Relaxed structures from a DFT study of these cases:
- H2O adsorbed on a full inhibitor layer of butylphosphonic acid (bound by BuPO3H2 + OH* → PC4H10O3* + H2O; 4.7 per nm²) on amorphous Ta2O5 with 4.7 OH per nm²
- the reaction C4H10O3P* + H2O → BuPO3H2 + OH* at a full inhibitor layer of butylphosphonic acid (bound by BuPO3H2 + OH* → PC4H10O3* + H2O; 4.7 per nm²) on amorphous Ta2O5 with 4.7 OH per nm²

They can include metastable forms and reference structures, such as a clean host or a free molecule. Learned potentials proposed many of the starting structures, and made any amorphous part.

A slab (C24H68O79P6Ta24), relaxed in r2SCAN+rVV10 with the first 49 atoms held:
201
Lattice="11.1278 0 0 -0.443 11.4116 0 0 0 35" pbc="T T F"
H 3.724 9.519 6
H 2.882 7.387 6.176
O 2.842 9.295 6.318
O 2.924 6.495 6.567
H 0.595 9.244 6.573
H 1.854 0.684 7.546
O 0.745 9.534 7.479
H 6.773 5.905 7.679
O 9.882 7.999 7.74
O 7.698 6.181 7.752
O 4.599 10.291 7.785
O 2.536 0.328 8.125
O 4.84 5.154 8.054
Ta 2.679 9.712 8.248
Ta 3.183 6.081 8.387
O 7.596 0.341 8.471
O 9.711 10.951 8.577
H 5.228 4.593 8.747
O 1.61 5.16 8.701
O 10.525 2.332 8.774
O 10.202 5.142 8.752
Ta 9.133 6.652 8.841
O 3.209 7.957 8.753
Ta 5.841 0.005 9.033
O 1.934 2.64 8.963
Ta 10.502 9.309 9.037
O 4.866 1.625 9.154
Ta 9.224 1.087 9.33
Ta 0.371 3.85 9.551
O 7.918 2.576 9.663
O 1.227 9.525 9.707
Ta 3.028 1.444 9.814
O 8.508 8.423 9.819
O 3.427 10.754 9.916
O -0.254 7.551 10.129
O 3.652 5.793 10.381
O 8.093 5.995 10.474
O 5.946 4.169 10.618
O 5.814 10.594 10.649
Ta 7.89 4.029 10.814
O 9.86 3.814 10.904
O 9.649 0.663 11.041
O 5.704 8.032 10.97
O 10.435 9.963 11.014
O 1.763 1.004 11.234
O 3.557 2.826 11.165
O 1.224 3.877 11.188
Ta 7.494 7.897 11.373
O 2.809 8.551 11.393
Ta 0.8 8.449 11.53
Ta 4.302 4.594 11.565
Ta 4.345 9.549 11.619
Ta -0.261 11.365 12.27
O 1.315 6.791 12.398
O -0.066 1.976 12.531
O 8.029 3.665 12.618
O 10.071 7.969 12.554
O 7.609 9.338 12.613
Ta 1.988 2.597 12.687
O 3.737 11.012 12.705
O 0.884 9.875 12.816
O 7.728 6.702 12.936
Ta 10.058 3.496 13.001
O 2.883 4.6 12.975
O 5.405 5.278 12.993
O 10.495 5.347 13.17
O 4.85 8.727 13.296
O 9.509 11.115 13.531
O 1.631 0.783 13.713
O 3.561 2.205 13.686
O 0.861 3.677 13.883
Ta 1.402 5.666 13.893
Ta 9.681 6.982 14.053
Ta 3.451 0.341 14.338
Ta 6.657 5.729 14.301
Ta 8.212 10.006 14.341
O 2.903 6.841 14.546
O 9.367 3.046 14.665
O 8.542 5.526 14.943
O 0.206 7.012 14.854
Ta 4.054 8.196 14.925
O 8.671 8.344 15.028
O 3.147 9.823 15
O 5.151 0.906 15.151
O 5.848 7.125 15.196
O 6.639 10.529 15.187
O 6.568 4.208 15.479
O 1.441 5.018 15.938
O 7.62 1.9 15.978
O 9.196 10.799 15.988
Ta 8.354 3.745 16.181
H 3.416 4.074 16.152
O 2.799 0.664 16.277
H 4.969 4.073 16.316
Ta 6.441 0.546 16.437
O 10.249 4.207 16.704
O 4.128 4.191 16.796
H 6.5 7.574 16.765
O 4.184 7.999 16.919
P 0.428 4.904 17.079
O 7.996 5.392 17.41
O 4.383 11.036 17.422
P 8.856 10.621 17.462
P 3.389 0.154 17.605
O 0.013 6.294 17.647
O 6.988 7.689 17.619
H 8.353 8.549 17.644
H 3.754 5.453 17.688
H 0.719 7.013 17.662
O 7.394 11.014 17.725
H 0.289 0.087 17.943
H 0.945 2.845 17.943
O 1.844 8.101 17.892
O 9.099 9.145 17.914
H 1.893 9.523 17.956
O 6.138 1.71 18.088
O 8.283 3.008 18.139
P 3.265 7.608 18.096
O 2.003 10.518 18.239
C 1.104 3.849 18.35
O 3.196 6.068 18.263
H 2.177 4.003 18.432
P 7.258 6.299 18.358
C 10.46 0.11 18.472
H 10.133 1.154 18.512
H 3.88 2.309 18.516
O 5.935 5.76 18.844
C 3.34 1.427 18.859
H 2.285 1.696 18.947
P 7.11 2.482 18.992
H 6.091 4.546 19.299
H 9.275 7.112 19.315
H 4.305 9.343 19.288
H 10.47 4.118 19.587
C 4.016 8.321 19.552
O 6.337 3.571 19.743
C 0.426 4.01 19.714
C 8.33 6.74 19.718
H 4.935 7.752 19.704
H 10.69 9.936 19.752
C 10.161 10.886 19.862
H 0.831 6.107 20.004
H 4.906 0.676 20.143
H 8.8 1.237 20.088
H 7.25 0.437 20.158
C 3.844 0.93 20.214
H 8.552 5.785 20.211
H 7.446 8.652 20.185
C 7.744 1.402 20.293
H 0.575 3.085 20.278
H 9.174 10.634 20.27
H 3.324 0.001 20.476
H 1.224 0.544 20.472
C 0.987 5.165 20.536
H 2.071 5.038 20.621
C 7.692 7.717 20.703
H 2.259 8.918 20.653
C 3.15 8.299 20.809
C 0.216 0.359 20.851
H 10.85 1.333 20.907
H 2.795 7.282 21.003
H 4.256 2.829 21.134
H 6.745 7.3 21.06
C 3.631 1.951 21.327
H 2.592 2.301 21.301
H 8.44 3.846 21.286
H 9.54 8.425 21.545
C 7.569 1.933 21.718
H 4.307 9.808 21.817
H 6.54 2.267 21.864
C 0.361 5.242 21.921
H 10.407 5.371 21.853
C 8.586 8.021 21.899
H 9.551 2.713 22.028
C 3.928 8.799 22.022
C 8.518 3.075 22.059
H 4.811 8.166 22.157
H 0.311 10.173 22.212
C -0.161 11.158 22.241
H 7.737 1.107 22.419
H 8.822 7.087 22.42
H 7.677 9.935 22.363
H 0.548 4.327 22.492
H 0.759 6.082 22.495
C 3.93 1.366 22.702
H 9.965 11.03 22.657
H 4.949 0.976 22.755
H 0.853 0.372 22.93
H 3.256 0.535 22.924
C 7.929 8.996 22.866
H 2.231 9.456 23.202
H 7 8.583 23.267
C 3.103 8.805 23.299
C 8.222 3.687 23.421
H 7.217 4.116 23.441
H 3.818 2.11 23.492
H 2.74 7.801 23.535
H 8.932 4.478 23.669
H 8.581 9.231 23.709
H 8.276 2.933 24.21
H 3.686 9.158 24.152

A slab (C24H68O79P6Ta24), relaxed in r2SCAN+rVV10 with the first 49 atoms held:
201
Lattice="11.1278 0 0 -0.443 11.4116 0 0 0 35" pbc="T T F"
H 3.724 9.519 6
H 2.882 7.387 6.176
O 2.842 9.295 6.318
O 2.924 6.495 6.567
H 0.595 9.244 6.573
H 1.854 0.684 7.546
O 0.745 9.534 7.479
H 6.773 5.905 7.679
O 9.882 7.999 7.74
O 7.698 6.181 7.752
O 4.599 10.291 7.785
O 2.536 0.328 8.125
O 4.84 5.154 8.054
Ta 2.679 9.712 8.248
Ta 3.183 6.081 8.387
O 7.596 0.341 8.471
O 9.711 10.951 8.577
H 5.228 4.593 8.747
O 1.61 5.16 8.701
O 10.525 2.332 8.774
O 10.202 5.142 8.752
Ta 9.133 6.652 8.841
O 3.209 7.957 8.753
Ta 5.841 0.005 9.033
O 1.934 2.64 8.963
Ta 10.502 9.309 9.037
O 4.866 1.625 9.154
Ta 9.224 1.087 9.33
Ta 0.371 3.85 9.551
O 7.918 2.576 9.663
O 1.227 9.525 9.707
Ta 3.028 1.444 9.814
O 8.508 8.423 9.819
O 3.427 10.754 9.916
O -0.254 7.551 10.129
O 3.652 5.793 10.381
O 8.093 5.995 10.474
O 5.946 4.169 10.618
O 5.814 10.594 10.649
Ta 7.89 4.029 10.814
O 9.86 3.814 10.904
O 9.649 0.663 11.041
O 5.704 8.032 10.97
O 10.435 9.963 11.014
O 1.763 1.004 11.234
O 3.557 2.826 11.165
O 1.224 3.877 11.188
Ta 7.494 7.897 11.373
O 2.809 8.551 11.393
Ta 0.796 8.449 11.531
Ta 4.303 4.599 11.566
Ta 4.347 9.545 11.618
Ta -0.264 11.366 12.272
O 1.311 6.791 12.396
O -0.063 1.977 12.532
O 10.053 7.967 12.539
O 8.039 3.664 12.618
O 7.6 9.346 12.606
Ta 1.993 2.6 12.686
O 3.745 11.012 12.703
O 0.878 9.873 12.819
O 7.721 6.699 12.936
Ta 10.063 3.499 12.997
O 2.883 4.606 12.975
O 5.404 5.313 12.972
O 10.49 5.349 13.182
O 4.851 8.72 13.299
O 9.507 11.115 13.538
O 1.633 0.783 13.709
O 3.567 2.204 13.681
O 0.867 3.682 13.883
Ta 1.401 5.674 13.896
Ta 9.672 6.988 14.052
Ta 3.447 0.335 14.332
Ta 6.655 5.712 14.303
Ta 8.196 10.011 14.334
O 2.895 6.848 14.559
O 9.384 3.046 14.668
O 0.202 7.042 14.838
Ta 4.058 8.195 14.929
O 8.537 5.56 14.98
O 8.651 8.351 15.017
O 3.147 9.828 14.986
O 5.138 0.919 15.167
O 5.822 7.088 15.229
O 6.614 10.518 15.186
O 6.618 4.102 15.324
H 4.438 3.469 15.814
O 1.39 5.054 15.94
O 7.639 1.848 15.983
O 9.169 10.772 16
Ta 8.329 3.706 16.159
O 2.773 0.657 16.267
H 3.175 4.215 16.271
Ta 6.428 0.525 16.442
O 4.051 3.933 16.567
O 10.196 4.265 16.736
H 6.459 7.507 16.733
O 4.189 8.12 16.932
P 0.38 4.953 17.086
O 7.771 5.263 17.411
O 4.36 11.062 17.437
P 8.824 10.567 17.469
P 3.367 0.187 17.602
O 6.918 7.618 17.611
H 8.305 8.491 17.641
O -0.021 6.351 17.651
H 0.704 7.048 17.678
O 7.363 10.965 17.736
H 0.267 0.001 17.93
H 0.992 2.919 17.938
O 1.851 8.105 17.919
O 9.052 9.083 17.907
H 1.871 9.579 17.963
O 6.162 1.703 18.105
O 8.349 2.935 18.143
P 3.298 7.719 18.126
C 1.106 3.927 18.35
O 3.335 6.17 18.321
O 1.985 10.554 18.262
H 2.173 4.136 18.411
H 4.274 5.84 18.423
P 7.126 6.232 18.363
C 10.447 0.035 18.474
H 10.137 1.084 18.512
H 3.844 2.358 18.452
C 3.319 1.48 18.833
H 2.263 1.741 18.925
O 5.805 5.74 18.913
P 7.18 2.422 18.995
H 9.193 6.962 19.27
H 4.291 9.522 19.285
H 6.087 4.383 19.367
H 10.477 4.148 19.604
C 4.035 8.496 19.56
C 0.437 4.055 19.72
C 8.244 6.628 19.699
H 4.979 7.967 19.719
O 6.444 3.52 19.803
H 10.683 9.862 19.754
C 10.165 10.818 19.864
H 0.816 6.154 20.033
H 4.908 0.8 20.13
H 8.836 1.143 20.092
H 7.271 0.375 20.151
C 3.839 1.017 20.195
H 8.437 5.67 20.196
H 7.449 8.58 20.166
C 7.785 1.328 20.296
H 0.6 3.124 20.273
H 9.183 10.58 20.29
H 3.351 0.075 20.47
H 1.271 0.406 20.468
H 2.072 5.094 20.634
C 0.985 5.208 20.554
C 7.666 7.64 20.688
H 2.272 9.049 20.67
C 0.246 0.297 20.83
H 10.936 1.3 20.823
C 3.176 8.448 20.821
H 2.841 7.423 21.011
H 4.188 2.937 21.102
H 6.711 7.264 21.068
C 3.584 2.044 21.295
H 2.536 2.364 21.251
H 8.527 3.752 21.346
H 9.554 8.289 21.487
C 7.624 1.843 21.729
H 4.309 9.974 21.831
H 6.603 2.198 21.884
C 0.364 5.257 21.941
H 10.407 5.366 21.878
C 8.594 7.921 21.863
H 9.627 2.571 22.027
C 3.946 8.959 22.035
C 8.602 2.954 22.091
H 4.839 8.341 22.171
H 7.749 9.862 22.328
H 0.187 10.147 22.284
C -0.204 11.167 22.251
H 7.773 1 22.414
H 8.808 6.983 22.387
H 0.569 4.338 22.499
H 0.747 6.097 22.526
C 3.879 1.485 22.681
H 9.908 11.141 22.651
H 4.911 1.134 22.759
C 7.988 8.923 22.835
H 0.846 0.37 22.92
H 3.232 0.633 22.9
H 2.236 9.588 23.209
H 7.06 8.539 23.265
C 3.117 8.952 23.311
H 3.724 2.234 23.46
C 8.348 3.521 23.479
H 7.352 3.968 23.539
H 2.771 7.942 23.546
H 9.078 4.29 23.738
H 8.669 9.151 23.657
H 8.406 2.738 24.239
H 3.692 9.316 24.165

A slab (C24H66O78P6Ta24), relaxed in r2SCAN+rVV10 with the first 49 atoms held:
198
Lattice="11.1278 0 0 -0.443 11.4116 0 0 0 35" pbc="T T F"
H 3.724 9.519 6
H 2.882 7.387 6.176
O 2.842 9.295 6.318
O 2.924 6.495 6.567
H 0.595 9.244 6.573
H 1.854 0.684 7.546
O 0.745 9.534 7.479
H 6.773 5.905 7.679
O 9.882 7.999 7.74
O 7.698 6.181 7.752
O 4.599 10.291 7.785
O 2.536 0.328 8.125
O 4.84 5.154 8.054
Ta 2.679 9.712 8.248
Ta 3.183 6.081 8.387
O 7.596 0.341 8.471
O 9.711 10.951 8.577
H 5.228 4.593 8.747
O 1.61 5.16 8.701
O 10.525 2.332 8.774
O 10.202 5.142 8.752
Ta 9.133 6.652 8.841
O 3.209 7.957 8.753
Ta 5.841 0.005 9.033
O 1.934 2.64 8.963
Ta 10.502 9.309 9.037
O 4.866 1.625 9.154
Ta 9.224 1.087 9.33
Ta 0.371 3.85 9.551
O 7.918 2.576 9.663
O 1.227 9.525 9.707
Ta 3.028 1.444 9.814
O 8.508 8.423 9.819
O 3.427 10.754 9.916
O -0.254 7.551 10.129
O 3.652 5.793 10.381
O 8.093 5.995 10.474
O 5.946 4.169 10.618
O 5.814 10.594 10.649
Ta 7.89 4.029 10.814
O 9.86 3.814 10.904
O 9.649 0.663 11.041
O 5.704 8.032 10.97
O 10.435 9.963 11.014
O 1.763 1.004 11.234
O 3.557 2.826 11.165
O 1.224 3.877 11.188
Ta 7.494 7.897 11.373
O 2.809 8.551 11.393
Ta 0.795 8.446 11.533
Ta 4.302 4.597 11.567
Ta 4.347 9.542 11.612
Ta -0.265 11.366 12.271
O 1.308 6.798 12.406
O -0.069 1.978 12.53
O 10.036 7.964 12.529
O 8.037 3.666 12.62
O 7.598 9.346 12.611
Ta 1.988 2.603 12.684
O 3.743 11.009 12.693
O 0.876 9.872 12.82
O 7.71 6.702 12.939
Ta 10.063 3.502 12.998
O 2.876 4.608 12.971
O 5.399 5.305 12.978
O 10.493 5.349 13.191
O 4.86 8.726 13.298
O 9.509 11.115 13.541
O 1.622 0.783 13.71
O 3.57 2.189 13.654
O 0.865 3.678 13.885
Ta 1.409 5.672 13.909
Ta 9.671 6.991 14.048
Ta 3.442 0.337 14.313
Ta 6.647 5.711 14.31
Ta 8.198 10.011 14.335
O 2.905 6.851 14.562
O 9.377 3.052 14.673
O 0.197 7.07 14.825
Ta 4.059 8.207 14.923
O 8.531 5.555 14.98
O 8.652 8.353 15.023
O 3.135 9.827 14.974
O 5.131 0.902 15.165
O 5.822 7.087 15.241
O 6.617 10.524 15.186
O 6.589 4.138 15.388
O 1.36 5.091 15.919
O 7.626 1.86 15.984
O 9.171 10.786 16.01
Ta 8.325 3.713 16.16
O 2.76 0.646 16.251
Ta 6.422 0.527 16.435
O 10.187 4.273 16.748
H 6.476 7.504 16.751
O 4.204 8.17 16.929
P 0.373 4.971 17.073
O 7.796 5.268 17.435
O 4.353 11.064 17.44
P 8.82 10.587 17.477
P 3.357 0.176 17.582
O 6.936 7.621 17.63
H 8.327 8.507 17.639
O -0.025 6.362 17.664
H 0.713 7.043 17.704
O 7.354 10.966 17.734
H 1.085 2.95 17.837
H 0.213 0.158 17.914
O 9.061 9.105 17.921
O 1.895 8.071 17.967
H 1.889 9.567 17.983
O 6.16 1.706 18.116
P 3.353 7.712 18.129
O 8.356 2.927 18.157
C 1.136 3.939 18.303
O 3.455 6.16 18.286
O 1.978 10.549 18.256
H 3.828 2.365 18.368
H 2.187 4.214 18.383
P 7.174 6.244 18.388
C 10.425 0.07 18.505
H 4.406 5.899 18.499
H 10.042 1.084 18.656
C 3.298 1.503 18.776
H 2.246 1.776 18.859
P 7.187 2.414 19.003
O 5.861 5.753 18.972
H 9.246 6.986 19.261
H 6.139 4.387 19.425
H 3.989 9.556 19.444
H 10.486 3.978 19.536
H 5.154 8.254 19.543
C 4.085 8.476 19.573
H -0.321 9.825 19.588
C 0.447 3.956 19.668
C 8.313 6.626 19.705
O 6.46 3.505 19.835
C 10.284 10.756 19.824
H 8.325 0.532 19.927
H 4.905 0.899 20.062
H 0.6 6.061 20.107
H 1.318 0.538 20.22
C 3.842 1.126 20.152
H 0.671 3.014 20.181
H 8.535 5.653 20.161
C 7.746 1.355 20.336
H 7.522 8.553 20.275
H 9.356 10.457 20.326
H 3.36 0.209 20.507
C 0.897 5.11 20.559
H 1.991 5.121 20.596
H 6.834 0.91 20.748
C 7.758 7.592 20.749
C 0.453 0.171 20.771
H 3.996 3.181 20.76
H 2.371 8.124 20.842
C 3.462 8.018 20.889
H 9.447 2.484 21.044
H 3.659 6.95 21.036
H 11.025 1.054 21.099
H 6.815 7.195 21.142
C 3.626 2.238 21.174
H 2.55 2.369 21.337
C 8.503 2.095 21.44
H 9.654 8.259 21.505
H 1.085 9.93 21.659
H 7.924 2.965 21.762
C 8.729 7.824 21.899
H 3.771 9.867 21.939
H 10.373 4.921 21.955
C 0.336 4.996 21.968
C 0.483 10.785 21.978
H 5.095 8.732 22.089
C 4.002 8.805 22.077
H 9.264 0.279 22.303
H 9.008 6.86 22.337
H 5.405 1.921 22.366
C 4.32 1.955 22.499
H 0.716 4.101 22.469
H 7.801 9.673 22.547
C 8.773 1.196 22.64
H 0.603 5.86 22.582
H -0.361 10.398 22.556
H 1.095 11.393 22.648
H 4.004 0.994 22.915
C 8.135 8.725 22.973
H 7.815 0.885 23.074
H 4.103 2.728 23.239
H 10.617 2.122 23.299
C 3.434 8.319 23.403
H 7.268 8.253 23.442
H 2.346 8.43 23.426
H 3.659 7.262 23.561
C 9.631 1.871 23.7
H 8.857 8.949 23.761
H 9.172 2.8 24.046
H 3.844 8.878 24.246
H 9.779 1.225 24.567

A slab (C24H66O78P6Ta24), relaxed in r2SCAN+rVV10 with the first 49 atoms held:
198
Lattice="11.1278 0 0 -0.443 11.4116 0 0 0 35" pbc="T T F"
H 3.724 9.519 6
H 2.882 7.387 6.176
O 2.842 9.295 6.318
O 2.924 6.495 6.567
H 0.595 9.244 6.573
H 1.854 0.684 7.546
O 0.745 9.534 7.479
H 6.773 5.905 7.679
O 9.882 7.999 7.74
O 7.698 6.181 7.752
O 4.599 10.291 7.785
O 2.536 0.328 8.125
O 4.84 5.154 8.054
Ta 2.679 9.712 8.248
Ta 3.183 6.081 8.387
O 7.596 0.341 8.471
O 9.711 10.951 8.577
H 5.228 4.593 8.747
O 1.61 5.16 8.701
O 10.525 2.332 8.774
O 10.202 5.142 8.752
Ta 9.133 6.652 8.841
O 3.209 7.957 8.753
Ta 5.841 0.005 9.033
O 1.934 2.64 8.963
Ta 10.502 9.309 9.037
O 4.866 1.625 9.154
Ta 9.224 1.087 9.33
Ta 0.371 3.85 9.551
O 7.918 2.576 9.663
O 1.227 9.525 9.707
Ta 3.028 1.444 9.814
O 8.508 8.423 9.819
O 3.427 10.754 9.916
O -0.254 7.551 10.129
O 3.652 5.793 10.381
O 8.093 5.995 10.474
O 5.946 4.169 10.618
O 5.814 10.594 10.649
Ta 7.89 4.029 10.814
O 9.86 3.814 10.904
O 9.649 0.663 11.041
O 5.704 8.032 10.97
O 10.435 9.963 11.014
O 1.763 1.004 11.234
O 3.557 2.826 11.165
O 1.224 3.877 11.188
Ta 7.494 7.897 11.373
O 2.809 8.551 11.393
Ta 0.795 8.446 11.532
Ta 4.302 4.596 11.567
Ta 4.345 9.546 11.612
Ta -0.264 11.365 12.27
O 1.31 6.799 12.407
O -0.067 1.977 12.531
O 10.039 7.965 12.531
O 8.036 3.667 12.62
O 7.597 9.347 12.608
Ta 1.988 2.602 12.685
O 3.738 11.012 12.696
O 0.876 9.873 12.819
O 7.71 6.702 12.94
Ta 10.063 3.502 12.997
O 2.876 4.61 12.969
O 5.403 5.287 12.987
O 10.497 5.349 13.186
O 4.857 8.733 13.299
O 9.507 11.113 13.535
O 1.624 0.784 13.714
O 3.57 2.194 13.656
O 0.865 3.678 13.885
Ta 1.411 5.671 13.908
Ta 9.675 6.988 14.048
Ta 3.445 0.343 14.318
Ta 6.649 5.712 14.312
Ta 8.199 10.008 14.331
O 2.906 6.857 14.559
O 9.374 3.054 14.668
O 0.199 7.062 14.831
Ta 4.059 8.212 14.923
O 8.539 5.548 14.971
O 8.655 8.351 15.021
O 3.135 9.834 14.984
O 5.142 0.906 15.154
O 5.828 7.099 15.228
O 6.622 10.521 15.19
O 6.589 4.17 15.439
O 1.383 5.081 15.92
O 7.63 1.873 15.976
O 9.177 10.789 15.993
Ta 8.338 3.726 16.166
O 2.784 0.676 16.27
Ta 6.432 0.537 16.427
O 10.222 4.226 16.741
H 6.481 7.52 16.736
O 4.212 8.152 16.928
P 0.396 4.946 17.072
O 7.905 5.32 17.446
O 4.368 11.06 17.431
P 8.836 10.598 17.463
P 3.373 0.172 17.591
O 6.942 7.641 17.613
H 8.334 8.522 17.627
O -0.027 6.333 17.655
H 0.699 7.026 17.677
O 7.378 10.997 17.736
H 0.279 0.038 17.919
H 1.086 2.928 17.899
O 1.881 8.063 17.921
O 9.071 9.116 17.911
H 1.885 9.555 17.939
O 6.147 1.715 18.102
O 8.332 2.95 18.149
P 3.337 7.715 18.119
O 1.989 10.529 18.235
C 1.166 3.934 18.32
O 3.443 6.166 18.307
H 2.223 4.19 18.371
P 7.202 6.269 18.369
C 10.462 0.067 18.466
H 10.15 1.116 18.511
H 3.864 2.32 18.513
H 4.399 5.904 18.484
C 3.32 1.439 18.855
O 5.883 5.736 18.901
H 2.269 1.714 18.955
P 7.169 2.421 18.996
H 9.228 7.053 19.308
H 4.278 9.532 19.303
H 6.136 4.399 19.385
H 10.542 4.096 19.587
C 4.055 8.495 19.562
C 0.504 4.03 19.697
C 8.281 6.698 19.725
H 5.017 7.997 19.715
H 10.714 9.894 19.738
O 6.433 3.511 19.817
C 10.184 10.843 19.853
H 0.859 6.134 20.001
H 4.908 0.703 20.118
H 8.822 1.123 20.076
H 7.251 0.372 20.159
C 3.845 0.941 20.204
H 0.696 3.102 20.243
H 8.493 5.743 20.22
H 7.441 8.63 20.193
C 7.776 1.321 20.293
H 9.204 10.589 20.275
H 3.34 0.003 20.461
H 1.271 0.459 20.464
C 1.026 5.194 20.533
H 2.112 5.089 20.634
C 7.674 7.692 20.712
H 2.281 8.987 20.682
C 0.25 0.324 20.827
H 10.92 1.318 20.835
C 3.198 8.402 20.822
H 2.881 7.366 20.988
H 4.243 2.834 21.145
H 6.724 7.294 21.084
C 3.63 1.947 21.331
H 2.586 2.285 21.319
H 8.541 3.749 21.306
H 9.543 8.375 21.527
C 7.637 1.846 21.725
H 10.424 5.372 21.822
H 6.617 2.198 21.893
C 0.378 5.252 21.908
C 8.589 7.984 21.895
H 4.305 9.921 21.868
H 9.639 2.58 22.01
C 3.955 8.898 22.049
C 8.615 2.964 22.065
H 4.855 8.288 22.176
C -0.179 11.176 22.241
H 0.245 10.169 22.261
H 7.799 1.009 22.414
H 8.82 7.047 22.414
H 7.7 9.904 22.367
H 0.562 4.332 22.472
H 0.758 6.089 22.498
H 9.934 11.112 22.643
H 4.976 0.978 22.736
C 3.949 1.35 22.695
H 0.852 0.389 22.917
H 3.291 0.504 22.911
C 7.958 8.968 22.871
H 2.229 9.476 23.228
H 7.037 8.562 23.296
C 3.122 8.853 23.321
C 8.359 3.557 23.443
H 3.83 2.082 23.496
H 7.367 4.013 23.49
H 2.791 7.833 23.536
H 9.094 4.324 23.691
H 8.631 9.206 23.697
H 8.407 2.787 24.217
H 3.686 9.21 24.184

A slab (C20H57O76P5Ta24), relaxed in r2SCAN+rVV10 with the first 49 atoms held:
182
Lattice="11.1278 0 0 -0.443 11.4116 0 0 0 35" pbc="T T F"
H 3.724 9.519 6
H 2.882 7.387 6.176
O 2.842 9.295 6.318
O 2.924 6.495 6.567
H 0.595 9.244 6.573
H 1.854 0.684 7.546
O 0.745 9.534 7.479
H 6.773 5.905 7.679
O 9.882 7.999 7.74
O 7.698 6.181 7.752
O 4.599 10.291 7.785
O 2.536 0.328 8.125
O 4.84 5.154 8.054
Ta 2.679 9.712 8.248
Ta 3.183 6.081 8.387
O 7.596 0.341 8.471
O 9.711 10.951 8.577
H 5.228 4.593 8.747
O 1.61 5.16 8.701
O 10.525 2.332 8.774
O 10.202 5.142 8.752
Ta 9.133 6.652 8.841
O 3.209 7.957 8.753
Ta 5.841 0.005 9.033
O 1.934 2.64 8.963
Ta 10.502 9.309 9.037
O 4.866 1.625 9.154
Ta 9.224 1.087 9.33
Ta 0.371 3.85 9.551
O 7.918 2.576 9.663
O 1.227 9.525 9.707
Ta 3.028 1.444 9.814
O 8.508 8.423 9.819
O 3.427 10.754 9.916
O -0.254 7.551 10.129
O 3.652 5.793 10.381
O 8.093 5.995 10.474
O 5.946 4.169 10.618
O 5.814 10.594 10.649
Ta 7.89 4.029 10.814
O 9.86 3.814 10.904
O 9.649 0.663 11.041
O 5.704 8.032 10.97
O 10.435 9.963 11.014
O 1.763 1.004 11.234
O 3.557 2.826 11.165
O 1.224 3.877 11.188
Ta 7.494 7.897 11.373
O 2.809 8.551 11.393
Ta 0.782 8.446 11.545
Ta 4.3 4.598 11.572
Ta 4.375 9.482 11.602
Ta 0.227 0.012 12.186
O -0.063 2.036 12.547
O 1.253 6.812 12.47
O 7.642 9.392 12.507
O 8.003 3.608 12.607
O 10.027 8.041 12.589
O 3.789 11.11 12.556
Ta 1.949 2.709 12.711
O 0.954 9.949 12.742
O 2.871 4.616 12.979
O 5.384 5.352 12.971
O 7.661 6.748 12.961
Ta 9.993 3.525 13.066
O 10.301 5.375 13.171
O 4.733 8.846 13.381
O 9.634 11.166 13.526
O 3.571 2.193 13.624
O 1.579 0.832 13.77
O 0.838 3.784 13.9
Ta 1.47 5.794 14.043
Ta 3.403 0.3 14.081
Ta 9.616 6.999 14.067
Ta 8.31 10.066 14.192
Ta 6.548 5.817 14.356
O 2.933 6.885 14.579
O 9.275 3.134 14.742
O 6.808 11.005 14.656
O 0.15 7.098 14.847
O 2.84 9.913 14.935
O 8.563 8.375 15.016
O 8.421 5.616 15.054
Ta 3.968 8.423 15.12
O 5.674 7.155 15.288
O 6.437 4.248 15.428
O 4.716 0.731 15.455
O 7.396 1.923 15.933
O 9.245 10.742 15.948
O 1.146 5.095 16.02
Ta 6.387 0.403 16.223
Ta 8.142 3.778 16.22
O 5.167 9.75 16.304
H 6.277 7.429 16.713
O 10.026 4.151 16.936
O 3.424 7.869 16.96
H 5.655 9.275 16.993
H 8.877 8.378 17.138
P 0.155 5.005 17.186
P 8.807 10.509 17.379
O 7.736 5.384 17.505
O 7.312 10.837 17.514
O 10.752 6.404 17.614
O 6.612 7.633 17.638
O 9.102 9.03 17.825
H 0.341 7.112 17.863
H 0.104 0.135 18.045
O 5.854 1.182 17.999
O 7.726 2.951 18.127
H 1.238 3.195 18.169
P 6.916 6.279 18.405
P 2.792 7.982 18.363
O 1.306 8.107 18.378
C 10.249 0.045 18.519
C 1.033 4.209 18.528
H 9.824 1.054 18.576
H 1.998 4.71 18.638
H 3.342 10.283 18.592
P 6.556 2.269 18.848
O 5.603 5.668 18.86
H 4.16 6.361 18.993
H 5.544 4.278 19.091
H 4.652 9.231 19.114
O 3.234 6.7 19.163
C 3.567 9.383 19.174
O 5.471 3.257 19.314
H 8.868 7.113 19.444
H 10.349 3.938 19.681
C 7.895 6.777 19.809
H 10.471 9.857 19.788
C 0.275 4.187 19.861
C 9.947 10.81 19.901
H 7.816 0.646 20.011
H -0.071 6.305 20.076
H 7.127 8.767 20.082
C 7.172 1.474 20.319
H 8.958 10.569 20.312
H 8.064 5.861 20.387
H 0.995 0.535 20.478
H 0.683 3.375 20.474
C 3.14 9.542 20.632
C 0.374 5.49 20.651
C 7.217 7.844 20.667
H 2.066 9.748 20.676
H 4.167 0.188 20.825
H 6.292 1.028 20.791
H 1.428 5.752 20.772
C 0.008 0.286 20.888
H 8.82 2.756 20.864
H 6.195 7.529 20.914
H 10.605 1.239 20.996
H 3.297 8.596 21.162
H 4.99 10.443 21.204
C 7.88 2.405 21.301
C 3.92 10.647 21.332
H 7.266 3.295 21.477
H 9.001 8.444 21.703
H 9.781 5.097 21.919
C 10.831 5.387 22.013
C 7.983 8.125 21.953
H 0.303 10.113 22.174
C -0.28 11.034 22.25
H 7.185 10.117 22.257
H 8.663 0.753 22.419
H 10.864 6.337 22.549
H 8.088 7.194 22.521
C 8.152 1.699 22.624
H 0.193 4.636 22.638
H 9.875 10.768 22.67
C 7.296 9.18 22.808
C 3.598 10.766 22.814
H 0.663 0.28 22.963
H 2.546 11.011 22.969
H 7.194 1.429 23.085
H 6.295 8.854 23.1
H 9.971 2.733 23.169
H 4.638 0.131 23.294
H 3.796 9.824 23.332
C 8.986 2.523 23.59
H 7.857 9.395 23.72
H 8.512 3.483 23.807
H 9.132 2 24.537
